Relaxed crystal structures

K2MgNi3O8 (C2/m), relaxed in r2SCAN+rVV10:
{"group": "C2/m", "cell": {"a": 9.745, "b": 5.753, "c": 6.951, "beta": 116.96}, "sites": [["K", "2a", 0, 0, 0], ["K", "2b", 0, 0.5, 0], ["Mg", "2c", 0, 0, 0.5], ["Ni", "2d", 0, 0.5, 0.5], ["Ni", "4f", 0.25, 0.25, 0.5], ["O", "4i", 0.2288, 0, 0.6588], ["O", "4i", 0.2836, 0, 0.3479], ["O", "8j", 0.036, 0.2652, 0.3405]]}

NiO2 (R-3m), relaxed in r2SCAN+rVV10:
{"group": "R-3m", "cell": {"a": 2.771, "c": 13.131}, "sites": [["Ni", "3a", 0, 0, 0], ["O", "6c", 0, 0, 0.2618]]}

NiO2 (P-3m1), relaxed in r2SCAN+rVV10:
{"group": "P-3m1", "cell": {"a": 2.772, "c": 4.335}, "sites": [["Ni", "1a", 0, 0, 0], ["O", "2d", "1/3", "2/3", 0.2168]]}

K2NiO2 (I4/mmm), relaxed in r2SCAN+rVV10:
{"group": "I4/mmm", "cell": {"a": 3.888, "c": 12.691}, "sites": [["Ni", "2a", 0, 0, 0], ["K", "4e", 0, 0, 0.3449], ["O", "4e", 0, 0, 0.1327]]}

KNiO2 (Cmcm), relaxed in r2SCAN+rVV10:
{"group": "Cmcm", "cell": {"a": 4.32, "b": 11.551, "c": 5.348}, "sites": [["K", "4c", 0, 0.3019, 0.25], ["Ni", "4c", 0, 0.0021, 0.25], ["O", "8f", 0, 0.1041, -0.0039]]}

NiO2 (P63mc), relaxed in r2SCAN+rVV10:
{"group": "P6_3mc", "cell": {"a": 2.772, "c": 8.679}, "sites": [["Ni", "2b", "1/3", "2/3", 0], ["O", "2a", 0, 0, 0.1083], ["O", "2b", "1/3", "2/3", 0.3918]]}

MgO (P63/mmc), relaxed in r2SCAN+rVV10:
{"group": "P6_3/mmc", "cell": {"a": 3.477, "c": 4.178}, "sites": [["Mg", "2c", "1/3", "2/3", 0.25], ["O", "2d", "1/3", "2/3", 0.75]]}

NiO2 (Pa-3), relaxed in r2SCAN+rVV10:
{"group": "Pa-3", "cell": {"a": 4.733}, "sites": [["Ni", "4a", 0, 0, 0], ["O", "8c", 0.4095, 0.4095, 0.4095]]}

NiO2 (Cmce), relaxed in r2SCAN+rVV10:
{"group": "Cmce", "cell": {"a": 2.776, "b": 4.789, "c": 8.831}, "sites": [["Ni", "4a", 0, 0, 0], ["O", "8f", 0, 0.3337, 0.1065]]}
